Relaxed structures from a DFT study of GaMe3 adsorbed on Mo(110), with half a layer of O in threefold hollows (2×1)

They can include metastable forms and reference structures, such as a clean host or a free molecule. Learned potentials proposed many of the starting structures, and made any amorphous part.

A slab (C3GaH9Mo64O8), relaxed in r2SCAN+rVV10 with the first 32 atoms held:
85
Lattice="10.8912 0 0 -3.6304 10.2683 0 0 0 29" pbc="T T F"
Mo 0.908 1.284 5
Mo 3.63 1.284 5
Mo 6.353 1.284 5
Mo 9.076 1.284 5
Mo 0 3.851 5
Mo 2.723 3.851 5
Mo 5.446 3.851 5
Mo 8.168 3.851 5
Mo -0.908 6.418 5
Mo 1.815 6.418 5
Mo 4.538 6.418 5
Mo 7.261 6.418 5
Mo -1.815 8.985 5
Mo 0.908 8.985 5
Mo 3.63 8.985 5
Mo 6.353 8.985 5
Mo 0 0 7.223
Mo 2.723 0 7.223
Mo 5.446 0 7.223
Mo 8.168 0 7.223
Mo -0.908 2.567 7.223
Mo 1.815 2.567 7.223
Mo 4.538 2.567 7.223
Mo 7.261 2.567 7.223
Mo -1.815 5.134 7.223
Mo 0.908 5.134 7.223
Mo 3.63 5.134 7.223
Mo 6.353 5.134 7.223
Mo -2.723 7.701 7.223
Mo 0 7.701 7.223
Mo 2.723 7.701 7.223
Mo 5.446 7.701 7.223
Mo 3.61 1.292 9.425
Mo 9.053 1.301 9.431
Mo 2.706 3.87 9.436
Mo 8.147 3.865 9.43
Mo 1.802 6.427 9.436
Mo 7.245 6.434 9.425
Mo 0.891 8.998 9.431
Mo 6.336 9.004 9.423
Mo 0.903 1.292 9.482
Mo 6.345 1.294 9.489
Mo -0.007 3.859 9.484
Mo 5.438 3.861 9.49
Mo -0.911 6.424 9.484
Mo 4.531 6.424 9.486
Mo -1.819 8.991 9.483
Mo 3.624 8.994 9.482
Mo 5.335 0.075 11.637
Mo 10.779 0.079 11.628
Mo 4.409 2.618 11.61
Mo 9.86 2.649 11.631
Mo 8.958 5.213 11.637
Mo 2.619 7.775 11.628
Mo 8.064 7.781 11.623
Mo 1.826 2.527 11.686
Mo 7.271 2.543 11.707
Mo 0.917 5.1 11.695
Mo 6.373 5.109 11.687
Mo 3.506 5.197 11.682
Mo 0.024 7.668 11.701
Mo 5.471 7.684 11.68
Mo -0.892 10.23 11.693
Mo 4.556 10.246 11.694
O 1.303 0.908 12.806
O 6.756 0.915 12.811
O 0.394 3.472 12.806
O -0.513 6.045 12.81
O 4.994 6.092 12.799
O -1.419 8.611 12.807
O 4.031 8.618 12.802
O 5.809 3.483 12.856
H 2.929 4.467 13.786
H 4.026 1.231 14.43
C 3.44 4.632 14.762
Ga 5.11 3.537 14.931
H 3.607 5.702 14.882
H 5.629 0.996 15.148
H 6.868 5.386 15.111
C 4.731 1.613 15.18
H 7.628 3.8 15.36
H 2.691 4.298 15.488
C 6.746 4.407 15.584
H 4.247 1.474 16.151
H 6.719 4.564 16.664

A slab (C3GaH9Mo64O8), relaxed in r2SCAN+rVV10 with the first 32 atoms held:
85
Lattice="10.8912 0 0 -3.6304 10.2683 0 0 0 29" pbc="T T F"
Mo 0.908 1.284 5
Mo 3.63 1.284 5
Mo 6.353 1.284 5
Mo 9.076 1.284 5
Mo 0 3.851 5
Mo 2.723 3.851 5
Mo 5.446 3.851 5
Mo 8.168 3.851 5
Mo -0.908 6.418 5
Mo 1.815 6.418 5
Mo 4.538 6.418 5
Mo 7.261 6.418 5
Mo -1.815 8.985 5
Mo 0.908 8.985 5
Mo 3.63 8.985 5
Mo 6.353 8.985 5
Mo 0 0 7.223
Mo 2.723 0 7.223
Mo 5.446 0 7.223
Mo 8.168 0 7.223
Mo -0.908 2.567 7.223
Mo 1.815 2.567 7.223
Mo 4.538 2.567 7.223
Mo 7.261 2.567 7.223
Mo -1.815 5.134 7.223
Mo 0.908 5.134 7.223
Mo 3.63 5.134 7.223
Mo 6.353 5.134 7.223
Mo -2.723 7.701 7.223
Mo 0 7.701 7.223
Mo 2.723 7.701 7.223
Mo 5.446 7.701 7.223
Mo 3.613 1.3 9.426
Mo 9.057 1.297 9.43
Mo 2.702 3.865 9.429
Mo 8.149 3.863 9.43
Mo 1.795 6.431 9.431
Mo 7.242 6.433 9.431
Mo 0.89 8.999 9.429
Mo 6.336 8.998 9.433
Mo 0.902 1.291 9.481
Mo 6.348 1.291 9.484
Mo -0.008 3.861 9.488
Mo 5.442 3.858 9.484
Mo -0.913 6.426 9.491
Mo 4.532 6.426 9.484
Mo -1.822 8.991 9.485
Mo 3.625 8.992 9.485
Mo 5.339 0.08 11.628
Mo 10.782 0.083 11.628
Mo 4.429 2.645 11.629
Mo 9.876 2.641 11.633
Mo 3.512 5.214 11.631
Mo 8.953 5.205 11.622
Mo 2.611 7.781 11.635
Mo 8.05 7.766 11.647
Mo 1.835 2.54 11.694
Mo 7.279 2.534 11.699
Mo 0.926 5.106 11.703
Mo 6.368 5.102 11.693
Mo 0.022 7.677 11.695
Mo 5.459 7.669 11.697
Mo -0.885 10.244 11.687
Mo 4.56 10.238 11.7
O 1.309 0.916 12.803
O 6.749 0.914 12.809
O 0.397 3.477 12.802
O 5.841 3.479 12.808
O 4.929 6.046 12.804
O -1.404 8.639 12.791
O 4.025 8.616 12.81
O -0.509 6.037 12.862
H 7.71 7.4 14.191
H 7.489 5.639 14.414
H 1.132 7.776 14.619
C 7.996 6.53 14.804
Ga -0.926 6.278 14.995
H -0.223 8.781 15.158
H -0.996 3.705 15.255
C 0.272 7.819 15.3
H 0.661 4.285 15.463
C -0.386 4.51 15.671
H 7.556 6.717 15.79
H 0.684 7.787 16.312
H -0.518 4.499 16.757

A slab (C3GaH9Mo64O8), relaxed in r2SCAN+rVV10 with the first 32 atoms held:
85
Lattice="10.8912 0 0 -3.6304 10.2683 0 0 0 29" pbc="T T F"
Mo 0.908 1.284 5
Mo 3.63 1.284 5
Mo 6.353 1.284 5
Mo 9.076 1.284 5
Mo 0 3.851 5
Mo 2.723 3.851 5
Mo 5.446 3.851 5
Mo 8.168 3.851 5
Mo -0.908 6.418 5
Mo 1.815 6.418 5
Mo 4.538 6.418 5
Mo 7.261 6.418 5
Mo -1.815 8.985 5
Mo 0.908 8.985 5
Mo 3.63 8.985 5
Mo 6.353 8.985 5
Mo 0 0 7.223
Mo 2.723 0 7.223
Mo 5.446 0 7.223
Mo 8.168 0 7.223
Mo -0.908 2.567 7.223
Mo 1.815 2.567 7.223
Mo 4.538 2.567 7.223
Mo 7.261 2.567 7.223
Mo -1.815 5.134 7.223
Mo 0.908 5.134 7.223
Mo 3.63 5.134 7.223
Mo 6.353 5.134 7.223
Mo -2.723 7.701 7.223
Mo 0 7.701 7.223
Mo 2.723 7.701 7.223
Mo 5.446 7.701 7.223
Mo 3.613 1.298 9.431
Mo 9.058 1.297 9.431
Mo 2.705 3.866 9.428
Mo 8.148 3.865 9.428
Mo 1.797 6.431 9.428
Mo 7.242 6.434 9.433
Mo 0.888 9 9.433
Mo 6.333 8.998 9.428
Mo 0.903 1.29 9.481
Mo 6.347 1.291 9.486
Mo -0.006 3.858 9.481
Mo 5.439 3.858 9.485
Mo -0.912 6.428 9.484
Mo 4.532 6.425 9.485
Mo -1.818 8.992 9.492
Mo 3.623 8.993 9.486
Mo 5.34 0.08 11.637
Mo 10.778 0.067 11.63
Mo 4.428 2.648 11.631
Mo 9.871 2.653 11.627
Mo 3.522 5.216 11.632
Mo 8.965 5.206 11.626
Mo 2.611 7.78 11.632
Mo 8.045 7.785 11.633
Mo 1.832 2.542 11.69
Mo 7.28 2.537 11.697
Mo 0.927 5.106 11.694
Mo 6.371 5.104 11.701
Mo 0.021 7.672 11.695
Mo 5.467 7.671 11.701
Mo 4.56 10.237 11.698
Mo -0.883 10.251 11.7
O 1.289 0.926 12.791
O 6.759 0.918 12.81
O 0.399 3.484 12.804
O 5.842 3.483 12.808
O -0.521 6.041 12.793
O 4.932 6.049 12.813
O 4.025 8.615 12.809
O -1.395 8.61 12.86
H 4.569 0.276 14.374
H 3.129 1.32 14.536
C 3.617 0.416 14.903
H 7.308 8.26 14.918
H -3.523 10.036 14.908
H 0.853 7.383 14.952
Ga -1.143 9.038 14.983
C -3.078 9.137 15.341
H -0.624 6.527 15.419
C -0.079 7.465 15.52
H 3.905 0.606 15.944
H 7.596 9.142 16.412
H 0.201 7.591 16.57

A slab (C3GaH9Mo64O8), relaxed in r2SCAN+rVV10 with the first 32 atoms held:
85
Lattice="10.8912 0 0 -3.6304 10.2683 0 0 0 29" pbc="T T F"
Mo 0.908 1.284 5
Mo 3.63 1.284 5
Mo 6.353 1.284 5
Mo 9.076 1.284 5
Mo 0 3.851 5
Mo 2.723 3.851 5
Mo 5.446 3.851 5
Mo 8.168 3.851 5
Mo -0.908 6.418 5
Mo 1.815 6.418 5
Mo 4.538 6.418 5
Mo 7.261 6.418 5
Mo -1.815 8.985 5
Mo 0.908 8.985 5
Mo 3.63 8.985 5
Mo 6.353 8.985 5
Mo 0 0 7.223
Mo 2.723 0 7.223
Mo 5.446 0 7.223
Mo 8.168 0 7.223
Mo -0.908 2.567 7.223
Mo 1.815 2.567 7.223
Mo 4.538 2.567 7.223
Mo 7.261 2.567 7.223
Mo -1.815 5.134 7.223
Mo 0.908 5.134 7.223
Mo 3.63 5.134 7.223
Mo 6.353 5.134 7.223
Mo -2.723 7.701 7.223
Mo 0 7.701 7.223
Mo 2.723 7.701 7.223
Mo 5.446 7.701 7.223
Mo 3.616 1.3 9.432
Mo 9.054 1.294 9.426
Mo 8.154 3.861 9.421
Mo 7.247 6.433 9.419
Mo 0.89 9.004 9.415
Mo 6.333 9.013 9.419
Mo 0.904 1.292 9.482
Mo 6.35 1.288 9.484
Mo -0.016 3.851 9.479
Mo 2.701 3.873 9.453
Mo 5.436 3.868 9.482
Mo -0.903 6.418 9.482
Mo 1.808 6.414 9.456
Mo 4.54 6.426 9.486
Mo -1.823 8.999 9.481
Mo 3.622 8.989 9.479
Mo 5.34 0.054 11.643
Mo 10.787 0.083 11.63
Mo 4.425 2.658 11.625
Mo 9.878 2.68 11.62
Mo 8.969 5.226 11.62
Mo 0.007 7.691 11.641
Mo 2.606 7.815 11.622
Mo 8.038 7.799 11.587
Mo 1.808 2.528 11.697
Mo 7.279 2.531 11.692
Mo 3.514 5.143 11.74
Mo 6.381 5.105 11.679
Mo 5.462 7.663 11.671
Mo -0.885 10.233 11.702
Mo 4.561 10.246 11.69
Mo 0.952 5.157 11.772
O 1.322 0.897 12.821
O 6.738 0.905 12.812
O 0.393 3.444 12.837
O 5.857 3.478 12.81
O 5.029 6.063 12.828
O 4.062 8.616 12.809
O -0.543 6.089 12.938
O -1.386 8.552 12.928
C 2.435 5.511 13.68
H 3.095 4.755 14.134
H 1.436 5.273 14.062
H 2.719 6.49 14.076
Ga -1.105 7.303 14.479
H 7.235 7.229 14.648
H 1.215 8.354 14.697
H 7.912 5.611 14.838
C 8.054 6.663 15.097
C 0.48 7.954 15.398
H 0.951 7.166 15.987
H 0.186 8.758 16.077
H 7.981 6.762 16.181

A slab (C3GaH9Mo64O8), relaxed in r2SCAN+rVV10 with the first 32 atoms held:
85
Lattice="10.8912 0 0 -3.6304 10.2683 0 0 0 29" pbc="T T F"
Mo 0.908 1.284 5
Mo 3.63 1.284 5
Mo 6.353 1.284 5
Mo 9.076 1.284 5
Mo 0 3.851 5
Mo 2.723 3.851 5
Mo 5.446 3.851 5
Mo 8.168 3.851 5
Mo -0.908 6.418 5
Mo 1.815 6.418 5
Mo 4.538 6.418 5
Mo 7.261 6.418 5
Mo -1.815 8.985 5
Mo 0.908 8.985 5
Mo 3.63 8.985 5
Mo 6.353 8.985 5
Mo 0 0 7.223
Mo 2.723 0 7.223
Mo 5.446 0 7.223
Mo 8.168 0 7.223
Mo -0.908 2.567 7.223
Mo 1.815 2.567 7.223
Mo 4.538 2.567 7.223
Mo 7.261 2.567 7.223
Mo -1.815 5.134 7.223
Mo 0.908 5.134 7.223
Mo 3.63 5.134 7.223
Mo 6.353 5.134 7.223
Mo -2.723 7.701 7.223
Mo 0 7.701 7.223
Mo 2.723 7.701 7.223
Mo 5.446 7.701 7.223
Mo 3.611 1.301 9.42
Mo 9.063 1.298 9.432
Mo 2.704 3.866 9.409
Mo 8.15 3.875 9.441
Mo 1.799 6.434 9.424
Mo 0.89 9.004 9.427
Mo 6.337 8.998 9.433
Mo 0.905 1.286 9.482
Mo 6.353 1.291 9.483
Mo 5.431 3.848 9.464
Mo -0.008 3.862 9.483
Mo -0.916 6.429 9.499
Mo 4.539 6.422 9.48
Mo 7.248 6.427 9.454
Mo -1.82 8.993 9.486
Mo 3.622 8.999 9.486
Mo 5.323 0.089 11.622
Mo 10.778 0.054 11.636
Mo 4.423 2.691 11.586
Mo 9.874 2.674 11.635
Mo 3.534 5.222 11.614
Mo 2.605 7.794 11.626
Mo 1.839 2.528 11.68
Mo 7.271 2.557 11.65
Mo 0.936 5.103 11.673
Mo 8.976 5.165 11.708
Mo 0.02 7.666 11.683
Mo 5.422 7.688 11.685
Mo 8.024 7.758 11.671
Mo -0.882 10.23 11.688
Mo 4.563 10.261 11.717
Mo 6.366 5.118 11.753
O 1.304 0.898 12.802
O 0.426 3.469 12.814
O -0.404 6.055 12.827
O 4.903 6.069 12.829
O -1.378 8.627 12.814
O 4.019 8.637 12.817
O 6.749 0.926 12.919
O 5.881 3.372 12.967
C 7.829 5.877 13.547
H 7.952 6.931 13.859
H 6.858 5.572 13.961
H 8.582 5.317 14.117
Ga 6.208 2.087 14.486
H 3.663 2.062 14.706
H 8.65 2.828 14.659
H 4.309 0.425 14.831
C 4.476 1.465 15.123
C 7.859 2.601 15.378
H 8.205 1.784 16.015
H 7.701 3.479 16.006
H 4.423 1.526 16.212

The free adsorbate (C3GaH9), relaxed in r2SCAN+rVV10:
13
C3GaH9
Ga 0.018 -0.011 -0.007
C 1.692 0.838 0.556
H 1.593 1.165 1.596
H 1.907 1.73 -0.034
H 2.547 0.164 0.504
C -0.181 -1.961 -0.009
H 0.775 -2.484 0.007
H -0.757 -2.301 -0.871
H -0.74 -2.263 0.882
C -1.493 1.112 -0.555
H -2.454 0.629 -0.378
H -1.486 2.083 -0.06
H -1.421 1.3 -1.631

A slab (C3GaH9Mo64O8), relaxed in rev-vdW-DF2 with the first 32 atoms held:
85
Lattice="10.9054 0 0 -3.6351 10.2817 0 0 0 29.0377" pbc="T T F"
Mo 0.909 1.286 5.007
Mo 3.635 1.286 5.007
Mo 6.361 1.286 5.007
Mo 9.088 1.286 5.007
Mo 0 3.856 5.007
Mo 2.727 3.856 5.007
Mo 5.453 3.856 5.007
Mo 8.179 3.856 5.007
Mo -0.909 6.426 5.007
Mo 1.817 6.426 5.007
Mo 4.544 6.426 5.007
Mo 7.27 6.426 5.007
Mo -1.817 8.997 5.007
Mo 0.909 8.997 5.007
Mo 3.635 8.997 5.007
Mo 6.361 8.997 5.007
Mo 0 0 7.232
Mo 2.727 0 7.232
Mo 5.453 0 7.232
Mo 8.179 0 7.232
Mo -0.909 2.57 7.232
Mo 1.817 2.57 7.232
Mo 4.544 2.57 7.232
Mo 7.27 2.57 7.232
Mo -1.817 5.141 7.232
Mo 0.909 5.141 7.232
Mo 3.635 5.141 7.232
Mo 6.361 5.141 7.232
Mo -2.727 7.711 7.232
Mo 0 7.711 7.232
Mo 2.727 7.711 7.232
Mo 5.453 7.711 7.232
Mo 3.615 1.298 9.435
Mo 9.069 1.316 9.429
Mo 2.705 3.859 9.434
Mo 8.152 3.877 9.441
Mo 7.245 6.441 9.439
Mo 6.348 9.018 9.427
Mo 0.902 1.292 9.494
Mo 6.353 1.298 9.489
Mo -0.006 3.866 9.49
Mo 5.44 3.865 9.502
Mo -0.915 6.432 9.494
Mo 1.807 6.453 9.456
Mo 4.522 6.45 9.503
Mo -1.823 9.003 9.489
Mo 0.917 8.995 9.461
Mo 3.633 9.006 9.498
Mo 5.35 0.089 11.618
Mo 10.804 0.088 11.632
Mo 9.874 2.653 11.639
Mo 3.491 5.213 11.601
Mo 8.947 5.223 11.647
Mo 8.047 7.8 11.645
Mo 1.829 2.534 11.701
Mo 4.43 2.642 11.654
Mo 7.269 2.559 11.707
Mo 0.895 5.099 11.692
Mo 6.356 5.12 11.721
Mo -0.016 7.668 11.678
Mo 5.458 7.708 11.678
Mo -0.89 10.249 11.7
Mo 4.558 10.271 11.673
Mo 2.602 7.712 11.884
O 1.315 0.909 12.829
O 6.777 0.918 12.821
O 0.395 3.469 12.83
O 5.83 3.487 12.849
O -0.527 6.034 12.831
O -1.409 8.616 12.826
O 4.934 6.069 12.898
O 4.191 8.72 12.877
H 1.622 8.324 13.607
C 2.119 7.519 14.246
H 2.336 4.193 14.57
H 1.285 6.888 14.583
Ga 3.878 6.321 14.674
H 4.032 3.772 14.97
C 3.228 4.505 15.13
H 2.447 8.19 15.062
H 5.336 8.367 15.222
C 5.169 7.394 15.702
H 6.125 6.855 15.766
H 2.971 4.506 16.201
H 4.798 7.561 16.724

A slab (C3GaH9Mo64O8), relaxed in vdW-DF2 with the first 32 atoms held:
85
Lattice="11.1831 0 0 -3.7277 10.5435 0 0 0 29.7772" pbc="T T F"
Mo 0.932 1.318 5.134
Mo 3.727 1.318 5.134
Mo 6.523 1.318 5.134
Mo 9.319 1.318 5.134
Mo 0 3.954 5.134
Mo 2.796 3.954 5.134
Mo 5.592 3.954 5.134
Mo 8.387 3.954 5.134
Mo -0.932 6.59 5.134
Mo 1.864 6.59 5.134
Mo 4.66 6.59 5.134
Mo 7.456 6.59 5.134
Mo -1.864 9.226 5.134
Mo 0.932 9.226 5.134
Mo 3.727 9.226 5.134
Mo 6.523 9.226 5.134
Mo 0 0 7.417
Mo 2.796 0 7.417
Mo 5.592 0 7.417
Mo 8.387 0 7.417
Mo -0.932 2.636 7.417
Mo 1.864 2.636 7.417
Mo 4.66 2.636 7.417
Mo 7.456 2.636 7.417
Mo -1.864 5.272 7.417
Mo 0.932 5.272 7.417
Mo 3.727 5.272 7.417
Mo 6.523 5.272 7.417
Mo -2.796 7.907 7.417
Mo 0 7.907 7.417
Mo 2.796 7.907 7.417
Mo 5.592 7.907 7.417
Mo 0.929 1.326 9.74
Mo 3.706 1.334 9.681
Mo 6.52 1.325 9.738
Mo 9.299 1.335 9.681
Mo -0.003 3.962 9.741
Mo 2.775 3.971 9.684
Mo 5.588 3.963 9.74
Mo 8.366 3.97 9.682
Mo -0.935 6.598 9.74
Mo 1.842 6.606 9.681
Mo 4.659 6.597 9.746
Mo 7.434 6.606 9.683
Mo -1.868 9.233 9.741
Mo 0.911 9.242 9.683
Mo 3.723 9.233 9.737
Mo 6.504 9.242 9.681
Mo 5.459 0.09 11.944
Mo 11.052 0.084 11.945
Mo 4.529 2.716 11.942
Mo 10.121 2.722 11.946
Mo 3.591 5.361 11.945
Mo 9.184 5.357 11.945
Mo 2.662 7.986 11.943
Mo 8.256 7.994 11.947
Mo 1.896 2.597 12.015
Mo 7.489 2.599 12.01
Mo 0.966 5.234 12.013
Mo 6.554 5.238 12.014
Mo 0.031 7.869 12.012
Mo 5.623 7.872 12.007
Mo -0.899 10.505 12.014
Mo 4.692 10.508 12.008
O 1.339 0.93 13.129
O 6.934 0.93 13.127
O 0.408 3.566 13.131
O 5.996 3.56 13.118
O -0.526 6.199 13.127
O -1.456 8.837 13.131
O 4.134 8.844 13.117
O 5.083 6.198 13.182
H 2.614 7.489 15.114
H 2.489 5.71 15.18
H 7.031 8.017 15.152
H 5.576 9.016 15.412
Ga 4.971 6.455 15.644
C 2.947 6.591 15.641
C 6.115 8.127 15.744
H 5.266 3.845 15.791
H 6.857 4.628 15.75
C 5.841 4.701 16.145
H 2.574 6.65 16.668
H 6.426 8.278 16.782
H 5.901 4.652 17.237

A slab (C3GaH9Mo64O8), relaxed in rev-vdW-DF2 with the first 32 atoms held:
85
Lattice="10.9054 0 0 -3.6351 10.2817 0 0 0 29.0377" pbc="T T F"
Mo 0.909 1.286 5.007
Mo 3.635 1.286 5.007
Mo 6.361 1.286 5.007
Mo 9.088 1.286 5.007
Mo 0 3.856 5.007
Mo 2.727 3.856 5.007
Mo 5.453 3.856 5.007
Mo 8.179 3.856 5.007
Mo -0.909 6.426 5.007
Mo 1.817 6.426 5.007
Mo 4.544 6.426 5.007
Mo 7.27 6.426 5.007
Mo -1.817 8.997 5.007
Mo 0.909 8.997 5.007
Mo 3.635 8.997 5.007
Mo 6.361 8.997 5.007
Mo 0 0 7.232
Mo 2.727 0 7.232
Mo 5.453 0 7.232
Mo 8.179 0 7.232
Mo -0.909 2.57 7.232
Mo 1.817 2.57 7.232
Mo 4.544 2.57 7.232
Mo 7.27 2.57 7.232
Mo -1.817 5.141 7.232
Mo 0.909 5.141 7.232
Mo 3.635 5.141 7.232
Mo 6.361 5.141 7.232
Mo -2.727 7.711 7.232
Mo 0 7.711 7.232
Mo 2.727 7.711 7.232
Mo 5.453 7.711 7.232
Mo 3.615 1.304 9.43
Mo 9.072 1.302 9.444
Mo 2.707 3.871 9.42
Mo 1.8 6.444 9.434
Mo 0.889 9.016 9.436
Mo 6.345 9.011 9.445
Mo 0.904 1.287 9.494
Mo 6.36 1.293 9.492
Mo -0.01 3.867 9.496
Mo 5.44 3.855 9.475
Mo 8.159 3.882 9.452
Mo -0.919 6.437 9.51
Mo 4.545 6.429 9.492
Mo 7.257 6.436 9.466
Mo -1.824 9.004 9.497
Mo 3.625 9.011 9.499
Mo 5.328 0.097 11.633
Mo 4.428 2.7 11.604
Mo 3.534 5.233 11.63
Mo 2.605 7.812 11.641
Mo 8.194 0 11.729
Mo 10.787 0.064 11.651
Mo 1.836 2.537 11.691
Mo 7.271 2.564 11.661
Mo 9.885 2.682 11.652
Mo 0.931 5.114 11.684
Mo 8.988 5.18 11.719
Mo 0.011 7.683 11.693
Mo 5.421 7.702 11.695
Mo 8.032 7.772 11.69
Mo -0.892 10.248 11.697
Mo 6.365 5.131 11.764
O 1.312 0.902 12.827
O 0.433 3.476 12.838
O -0.401 6.065 12.85
O -1.376 8.642 12.84
O 4.027 8.65 12.843
O 6.759 0.93 12.942
O 4.906 6.079 12.854
O 5.888 3.386 12.987
C 7.829 5.902 13.556
H 7.941 6.968 13.868
H 6.856 5.587 13.981
H 8.598 5.349 14.127
Ga 6.237 2.097 14.556
H 3.675 2.06 14.735
H 8.703 2.817 14.674
H 4.343 0.422 14.948
C 4.489 1.484 15.197
C 7.921 2.609 15.417
H 7.776 3.502 16.041
H 8.264 1.787 16.062
H 4.426 1.599 16.289

A slab (C3GaH9Mo64O8), relaxed in vdW-DF2 with the first 32 atoms held:
85
Lattice="11.1831 0 0 -3.7277 10.5435 0 0 0 29.7772" pbc="T T F"
Mo 0.932 1.318 5.134
Mo 3.727 1.318 5.134
Mo 6.523 1.318 5.134
Mo 9.319 1.318 5.134
Mo 0 3.954 5.134
Mo 2.796 3.954 5.134
Mo 5.592 3.954 5.134
Mo 8.387 3.954 5.134
Mo -0.932 6.59 5.134
Mo 1.864 6.59 5.134
Mo 4.66 6.59 5.134
Mo 7.456 6.59 5.134
Mo -1.864 9.226 5.134
Mo 0.932 9.226 5.134
Mo 3.727 9.226 5.134
Mo 6.523 9.226 5.134
Mo 0 0 7.417
Mo 2.796 0 7.417
Mo 5.592 0 7.417
Mo 8.387 0 7.417
Mo -0.932 2.636 7.417
Mo 1.864 2.636 7.417
Mo 4.66 2.636 7.417
Mo 7.456 2.636 7.417
Mo -1.864 5.272 7.417
Mo 0.932 5.272 7.417
Mo 3.727 5.272 7.417
Mo 6.523 5.272 7.417
Mo -2.796 7.907 7.417
Mo 0 7.907 7.417
Mo 2.796 7.907 7.417
Mo 5.592 7.907 7.417
Mo 0.93 1.321 9.737
Mo 3.707 1.333 9.675
Mo 6.528 1.323 9.736
Mo 9.307 1.334 9.686
Mo -0.008 3.976 9.737
Mo 2.775 3.974 9.663
Mo 5.576 3.952 9.725
Mo 8.366 3.986 9.696
Mo -0.924 6.599 9.748
Mo 1.851 6.608 9.679
Mo 4.667 6.589 9.74
Mo 7.448 6.588 9.717
Mo -1.873 9.232 9.733
Mo 0.912 9.247 9.675
Mo 3.723 9.239 9.743
Mo 6.495 9.244 9.674
Mo 5.449 0.079 11.932
Mo 4.523 2.772 11.901
Mo 10.113 2.768 11.937
Mo 3.625 5.357 11.936
Mo 2.666 8.009 11.937
Mo 8.242 8.035 11.922
Mo 11.055 0.057 11.953
Mo 1.897 2.592 11.991
Mo 7.46 2.599 11.957
Mo 0.971 5.24 11.992
Mo 0.034 7.856 11.996
Mo 5.598 7.874 12.001
Mo -0.884 10.505 12.005
Mo 4.699 10.527 12.035
Mo 6.585 5.242 12.101
Mo 9.19 5.272 12.074
O 1.335 0.915 13.124
O 0.449 3.555 13.134
O -1.425 8.836 13.123
O 4.146 8.851 13.139
O -0.431 6.217 13.159
O 5.058 6.212 13.158
O 6.915 0.926 13.252
O 6.027 3.415 13.307
C 8.076 5.713 14.103
H 8.329 6.728 14.418
H 7.079 5.486 14.49
H 8.769 5.02 14.591
Ga 6.372 2.088 14.935
H 3.787 2.11 15.173
H 8.908 2.637 15.159
H 4.406 0.454 15.323
C 4.582 1.496 15.597
C 8.089 2.504 15.866
H 8.326 1.667 16.526
H 7.981 3.407 16.467
H 4.557 1.583 16.684
